Relaxed structures from a DFT study of interstitial H near the interface of SiO2 on 4H-SiC(1-100)

They can include metastable forms and reference structures, such as a clean host or a free molecule. Learned potentials proposed many of the starting structures, and made any amorphous part.

A periodic cell (C160H8O138Si224), relaxed in HSE06:
530
Lattice="12.3112 10.0772 0 -12.3112 10.0772 0 -0.1149 0.7693 25.09" pbc="T T T"
Si -4.682 5.168 0.198
Si 4.532 5.28 0.185
C -4.541 7.073 0.21
C 7.77 7.073 0.21
C -7.698 7.193 0.166
C 4.614 7.193 0.166
H -9.268 10.028 0.188
H 3.043 10.028 0.188
Si -4.682 15.245 0.198
Si 4.532 15.357 0.185
Si 1.485 5.294 0.329
C 1.496 7.184 0.253
Si 1.484 15.371 0.329
C 1.497 17.261 0.253
Si -1.558 5.145 0.369
C -1.564 7.037 0.38
Si -1.558 15.223 0.369
C -1.564 17.114 0.38
Si 3.032 2.786 1.132
C -3.155 4.542 1.142
Si -9.248 7.762 1.141
Si -6.139 7.771 1.065
Si 3.064 7.762 1.141
Si 6.172 7.771 1.065
Si 3.032 12.863 1.132
C -3.155 14.619 1.142
C -6.232 14.654 1.062
C 6.079 14.654 1.062
Si -0.011 2.649 1.173
Si -3.121 2.697 1.242
C -0.005 4.536 1.188
C 3.04 4.679 1.196
Si -3.092 7.757 1.212
Si -0.025 7.76 1.196
Si 9.22 7.757 1.212
C -9.261 9.63 1.211
C -0.07 9.638 1.21
C 3.05 9.63 1.211
C -6.137 9.655 1.176
C -3.113 9.653 1.198
C 6.174 9.655 1.176
C 9.198 9.653 1.198
Si -0.011 12.726 1.173
Si -6.209 12.769 1.151
Si -3.121 12.774 1.242
Si 6.102 12.769 1.151
C -0.006 14.613 1.188
C 3.04 14.756 1.196
Si -0.025 17.837 1.196
C -0.07 19.715 1.21
C 1.535 2.087 2.04
Si -7.712 10.28 2.033
Si 4.599 10.28 2.033
C -7.756 12.179 2.013
C 1.535 12.164 2.04
C 4.556 12.179 2.013
C -1.563 2.081 2.084
Si -10.806 10.271 2.053
Si -4.641 10.267 2.103
Si -1.582 10.263 2.109
Si 1.506 10.271 2.053
Si 7.671 10.267 2.103
Si 10.729 10.263 2.109
C -4.673 12.163 2.079
C -1.563 12.158 2.084
C 7.638 12.163 2.079
Si -6.196 5.218 2.882
Si -3.127 5.212 2.925
Si 6.115 5.218 2.882
C -6.157 7.117 2.862
C 3.059 7.139 2.928
C 6.154 7.117 2.862
Si -3.127 15.289 2.925
C 3.059 17.216 2.928
Si -0.024 5.201 2.958
Si 3.05 5.252 2.958
C -3.099 7.108 2.96
C -0.021 7.101 2.953
Si -0.024 15.278 2.958
Si 3.05 15.329 2.958
C -3.099 17.185 2.96
C -0.021 17.178 2.953
Si -1.565 2.704 3.842
Si 1.518 2.707 3.822
C -4.664 4.594 3.808
C -1.58 4.591 3.823
C 1.516 4.597 3.849
C 4.59 4.601 3.811
Si -4.643 7.736 3.819
Si -1.559 7.732 3.844
Si 1.518 7.747 3.831
Si 7.668 7.736 3.819
Si -7.702 7.753 3.79
Si 4.609 7.753 3.79
C -10.806 9.635 3.83
C -7.711 9.641 3.812
C 1.505 9.635 3.83
C 4.6 9.641 3.812
Si -7.736 12.787 3.803
Si -4.656 12.784 3.836
Si -1.565 12.781 3.842
Si 1.518 12.784 3.822
Si 4.575 12.787 3.803
Si 7.656 12.784 3.836
C -4.664 14.672 3.808
C -1.58 14.668 3.823
C 1.516 14.674 3.849
C 4.59 14.678 3.811
Si -1.559 17.809 3.844
Si 1.518 17.824 3.831
C -4.638 9.624 3.856
C -1.571 9.621 3.863
C 7.673 9.624 3.856
C 10.741 9.621 3.863
Si -0.027 0.185 4.727
C -0.025 2.082 4.714
Si -9.259 10.262 4.703
Si -6.183 10.265 4.713
Si -3.104 10.259 4.739
Si -0.027 10.262 4.727
Si 3.052 10.262 4.703
Si 6.128 10.265 4.713
Si 9.208 10.259 4.739
C -9.263 12.158 4.703
C -6.196 12.158 4.694
C -3.107 12.157 4.721
C -0.025 12.159 4.714
C 3.048 12.158 4.703
C 6.115 12.158 4.694
C 9.204 12.157 4.721
Si -4.65 5.226 5.589
Si -1.572 5.226 5.6
Si 1.508 5.227 5.62
Si 4.591 5.228 5.587
C -7.711 7.124 5.576
C -4.641 7.118 5.594
C -1.563 7.115 5.615
C 1.514 7.121 5.612
C 4.601 7.124 5.576
C 7.67 7.118 5.594
Si -4.65 15.304 5.589
Si -1.572 15.303 5.6
Si 1.508 15.304 5.62
Si 4.591 15.305 5.587
C -1.563 17.193 5.615
C 1.514 17.198 5.612
Si -0.034 2.707 6.485
C -3.105 4.595 6.483
C -0.042 4.596 6.499
C 3.054 4.596 6.496
Si -6.176 7.746 6.475
Si -3.102 7.744 6.492
Si -0.029 7.742 6.505
Si 3.061 7.742 6.484
Si 6.135 7.745 6.475
C -9.263 9.631 6.481
C -6.178 9.633 6.483
C -3.096 9.632 6.506
C -0.029 9.63 6.5
C 3.048 9.631 6.481
C 6.133 9.633 6.483
C 9.215 9.632 6.506
Si -9.267 12.783 6.472
Si -6.186 12.782 6.46
Si -3.101 12.783 6.493
Si -0.034 12.784 6.485
Si 3.044 12.783 6.472
Si 6.125 12.782 6.46
Si 9.21 12.783 6.493
C -6.189 14.669 6.466
C -3.105 14.672 6.483
C -0.042 14.674 6.499
C 3.054 14.674 6.496
C 6.122 14.669 6.466
Si -3.102 17.821 6.492
Si -0.029 17.82 6.505
Si 3.061 17.819 6.484
C -0.029 19.708 6.5
C -7.722 12.155 7.325
C 4.589 12.155 7.325
C -1.56 2.088 7.395
C 1.498 2.08 7.356
Si -10.803 10.263 7.375
Si -7.721 10.26 7.354
Si -4.638 10.264 7.371
Si -1.559 10.267 7.396
Si 1.508 10.262 7.375
Si 4.59 10.26 7.354
Si 7.673 10.264 7.371
Si 10.753 10.267 7.396
C -4.646 12.157 7.351
C -1.56 12.166 7.395
C 1.498 12.157 7.356
C 7.665 12.157 7.351
C -6.167 7.117 8.243
C 6.145 7.117 8.243
Si -6.189 15.302 8.232
Si 6.122 15.302 8.232
Si -3.102 5.229 8.261
Si -0.05 5.226 8.281
Si 3.054 5.223 8.281
C -3.1 7.121 8.267
C -0.038 7.119 8.288
C 3.062 7.117 8.27
Si -3.102 15.306 8.261
Si -0.05 15.303 8.281
Si 3.054 15.3 8.281
C -3.1 17.199 8.267
C -0.038 17.196 8.288
C 3.062 17.195 8.27
Si 1.487 2.698 9.123
C -4.655 4.596 9.092
C 1.489 4.588 9.146
Si -7.689 7.732 9.14
Si -4.636 7.749 9.148
Si 4.623 7.732 9.14
Si 7.675 7.749 9.148
C -7.715 9.616 9.118
C -4.629 9.634 9.141
C 4.597 9.616 9.118
C 7.682 9.634 9.141
Si -7.718 12.782 9.075
Si -4.647 12.786 9.117
Si 1.487 12.775 9.123
Si 4.593 12.782 9.075
Si 7.664 12.786 9.117
C -4.655 14.673 9.092
C 1.489 14.665 9.146
Si -1.559 2.714 9.182
C -1.584 4.606 9.209
C 4.608 4.594 9.164
Si -1.581 7.749 9.182
Si 1.513 7.743 9.151
C -10.81 9.63 9.153
C -1.553 9.638 9.174
C 1.502 9.63 9.153
C 10.758 9.638 9.174
Si -1.559 12.791 9.182
C -1.584 14.683 9.209
C 4.608 14.671 9.164
Si -1.581 17.826 9.182
Si 1.513 17.82 9.151
C -9.259 12.123 9.904
C 3.053 12.123 9.904
Si -9.25 10.227 10.003
Si 3.061 10.227 10.003
Si -6.182 10.265 9.986
Si -3.094 10.275 10.041
Si 6.129 10.265 9.986
Si 9.218 10.275 10.041
C -6.202 12.147 9.95
C 6.11 12.147 9.95
C -3.115 12.158 10.014
C 9.196 12.158 10.014
C -0.014 2.097 10.103
Si -0.022 10.27 10.082
C -0.014 12.175 10.103
Si -0.022 20.348 10.082
Si -4.663 5.235 10.837
Si -4.663 15.312 10.837
Si 1.48 5.235 10.912
C -7.645 7.114 10.924
C -4.631 7.134 10.931
C 1.517 7.126 10.928
C 4.666 7.114 10.924
C 7.68 7.135 10.931
Si 1.48 15.312 10.912
C 1.517 17.203 10.928
Si 4.648 5.22 10.973
Si -1.596 5.257 11.014
C -1.602 7.151 10.989
Si -1.596 15.335 11.014
Si 4.648 15.298 10.973
C -1.602 17.228 10.989
Si -9.276 12.776 11.6
Si 3.035 12.776 11.6
C 3.033 4.587 11.732
Si -6.244 12.754 11.701
Si 6.068 12.754 11.701
C 3.033 14.664 11.732
C -3.193 4.565 11.776
Si 3.11 7.696 11.766
Si -6.136 7.807 11.824
Si -0.032 7.761 11.804
Si 6.176 7.807 11.824
C -9.236 9.568 11.785
C 3.075 9.568 11.785
C -6.173 9.68 11.751
C -3.089 9.698 11.83
C 6.139 9.68 11.751
C 9.222 9.698 11.83
Si -3.102 12.764 11.784
Si 9.209 12.764 11.784
C -6.104 14.626 11.844
C -3.193 14.643 11.776
C 6.207 14.626 11.844
Si -0.032 17.838 11.804
Si 3.11 17.773 11.766
Si -0.013 2.752 11.917
C -0.048 4.648 11.922
Si -3.139 7.822 11.867
C -0.018 9.626 11.879
Si -0.013 12.829 11.917
C -0.048 14.725 11.922
Si -3.139 17.899 11.867
C -0.018 19.703 11.879
C 1.615 2.051 12.644
Si -7.719 10.281 12.639
Si 4.592 10.281 12.639
C 1.615 12.128 12.644
C -7.797 12.17 12.578
C -4.708 12.201 12.624
C 4.514 12.171 12.578
C 7.603 12.201 12.624
C -1.576 2.088 12.704
Si -10.74 10.222 12.681
Si 1.571 10.222 12.681
Si -4.663 10.335 12.659
Si 7.649 10.335 12.659
C -1.576 12.165 12.704
Si -1.549 10.294 12.785
Si 10.762 10.294 12.785
O -3.618 4.943 13.128
O -3.618 15.021 13.128
O 3.28 6.923 13.218
O 3.28 17 13.218
O -0.079 7.1 13.303
O -0.079 17.177 13.303
Si 2.985 5.334 13.435
Si 2.985 15.412 13.435
O -5.926 7.509 13.452
O 6.385 7.509 13.452
O -3.342 7.571 13.497
Si -5.159 14.524 13.505
Si 7.153 14.524 13.505
O -3.342 17.648 13.497
Si 0.078 5.506 13.609
Si 0.078 15.583 13.609
H -1.644 2.478 13.729
H -1.644 12.556 13.729
O 2.121 2.527 13.923
O 2.121 12.604 13.923
O -4.997 12.913 13.861
O 7.314 12.913 13.861
H -7.679 9.831 14.044
H 4.632 9.831 14.044
Si -8.551 12.858 14.11
Si 3.761 12.858 14.11
O 1.561 5.249 14.179
O -10.576 9.718 14.212
O -4.702 9.732 14.174
O 1.735 9.718 14.212
O 7.609 9.732 14.174
O 1.561 15.326 14.179
O 3.996 4.404 14.309
Si -4.655 8.106 14.324
Si 7.656 8.106 14.324
O 3.996 14.481 14.309
O -1.489 9.837 14.36
O 10.822 9.836 14.36
O -5.682 5.12 14.84
O -0.919 5.091 14.807
O -5.682 15.197 14.84
O -0.919 15.168 14.807
O -8.118 12.167 15.477
O 4.193 12.167 15.477
O 2.795 7.746 15.743
Si 1.767 9.006 15.659
O 2.795 17.823 15.743
Si 1.767 19.083 15.659
O -4.654 7.836 15.918
O 7.657 7.836 15.918
Si -1.122 9.422 15.887
Si -1.122 19.5 15.887
O 0.24 8.538 15.954
O 0.24 18.615 15.954
Si -0.965 4.686 16.372
Si -0.965 14.763 16.372
Si -6.201 15.241 16.365
Si 6.11 15.241 16.365
O -1.283 3.102 16.456
O -7.232 6.413 16.453
O 5.08 6.413 16.453
O -1.283 13.179 16.456
O -2.351 8.686 16.601
O -2.351 18.763 16.601
O -10.017 10.102 16.742
O 2.294 10.102 16.742
Si -8.319 7.531 16.828
Si 3.992 7.531 16.828
O -0.795 10.704 16.794
O 11.516 10.704 16.794
Si -8.107 12.919 16.91
Si 4.204 12.919 16.91
O -6.821 13.867 16.947
O 5.491 13.867 16.947
O 2.962 3.855 17.106
O 0.46 4.929 17.139
O -2.172 5.451 17.102
O -7.679 9.027 17.083
O 4.632 9.027 17.083
O 2.962 13.932 17.106
O 0.46 15.006 17.139
O -2.172 15.529 17.102
O -4.875 5.269 17.229
Si -3.803 8.36 17.232
Si 8.509 8.36 17.232
O -4.875 15.346 17.229
Si -0.609 2.04 17.471
Si -0.609 12.117 17.471
O 0.939 2.427 17.715
Si -8.709 10.152 17.709
Si 3.602 10.152 17.709
O 0.939 12.504 17.715
Si 1.538 3.926 17.843
Si 1.538 14.003 17.843
O -8.116 11.647 17.917
O 4.195 11.647 17.917
Si -3.514 5.535 18.002
O -4.528 9.642 17.966
O 7.784 9.642 17.966
Si -3.514 15.612 18.002
O 3.265 7.114 18.218
O 3.265 17.191 18.218
O -3.64 7.143 18.325
O -3.64 17.22 18.325
O -1.271 2.146 18.932
O -1.271 12.223 18.932
O -3.446 4.371 19.146
O -3.446 14.449 19.146
O -9.108 9.605 19.181
O 3.203 9.605 19.181
O 1.81 4.333 19.38
O 1.81 14.41 19.38
Si -4.299 10.21 19.503
Si 8.012 10.21 19.503
Si -8.972 8.028 19.554
Si 3.339 8.028 19.554
O -2.73 9.797 19.643
O 9.581 9.797 19.643
O -4.43 11.87 19.785
O 7.881 11.87 19.785
O -7.499 7.78 20.156
O 4.812 7.78 20.156
Si -3.765 13.336 20.314
Si 8.546 13.336 20.314
O -0.614 8.181 20.366
O -0.614 18.259 20.366
Si -1.036 2.178 20.533
O 2.082 7.637 20.461
O -5.308 9.322 20.469
O 7.003 9.322 20.469
Si -1.036 12.255 20.533
O 2.082 17.714 20.461
Si -1.643 9.39 20.761
Si -1.643 19.467 20.761
Si 1.206 4.351 20.877
Si 1.206 14.428 20.877
O 0.188 3.104 21.018
O 0.189 13.181 21.018
O -2.414 2.81 21.087
O 0.404 5.757 21.056
Si 0.618 7.364 21.075
Si -6.208 8.078 21.074
Si 6.103 8.078 21.074
O -0.789 10.74 21.057
O 11.523 10.74 21.057
O -2.414 12.888 21.087
O 0.404 15.834 21.056
Si 0.618 17.441 21.075
O -5.383 6.688 21.255
O 6.928 6.688 21.255
O -4.535 14.27 21.435
O 7.776 14.27 21.435
O 2.43 4.154 21.955
O -2.63 8.979 21.965
O 9.681 8.979 21.965
O 2.43 14.231 21.955
Si -4.517 5.655 22.171
Si -4.517 15.732 22.171
O -3.078 6.433 22.361
O -3.078 16.51 22.361
O -6.826 8.359 22.533
O 5.485 8.359 22.533
O 0.637 7.904 22.584
O 0.637 17.981 22.584
Si -2.936 7.893 23.084
O -9.372 8.982 23.141
O 2.939 8.982 23.141
Si -2.936 17.97 23.084
Si 2.74 4.513 23.503
Si 2.74 14.591 23.503
Si -7.834 8.937 23.629
Si 4.477 8.938 23.629
O -4.997 5.473 23.723
Si 1.41 8.797 23.662
O -11.546 10.304 23.705
O 0.765 10.304 23.705
O -4.997 15.55 23.723
Si 1.41 18.874 23.662
O 4.09 5.423 23.767
O -7.338 10.498 23.759
O 4.973 10.499 23.759
O 4.09 15.5 23.767
O 1.458 5.424 23.922
O -4.307 8.24 23.928
O 8.005 8.24 23.928
O -1.816 10.948 23.916
O 10.495 10.948 23.916
O -4.66 10.979 23.883
O 7.651 10.979 23.883
O 1.458 15.501 23.922
H -1.622 5.5 24.048
H -1.622 15.577 24.048
O -1.663 8.113 24.066
O -1.663 18.19 24.066
Si -0.328 1.038 24.585
O 2.859 3.268 24.577
Si -0.327 11.115 24.585
Si -6.134 11.197 24.575
Si 6.178 11.197 24.575
Si -3.238 11.285 24.624
Si 9.073 11.285 24.624
O 2.859 13.345 24.577
O -0.091 2.654 24.786
O -0.091 12.731 24.786
O -6.347 12.803 24.765
O 5.964 12.803 24.765
O -3.227 12.905 24.833
O 9.084 12.905 24.833
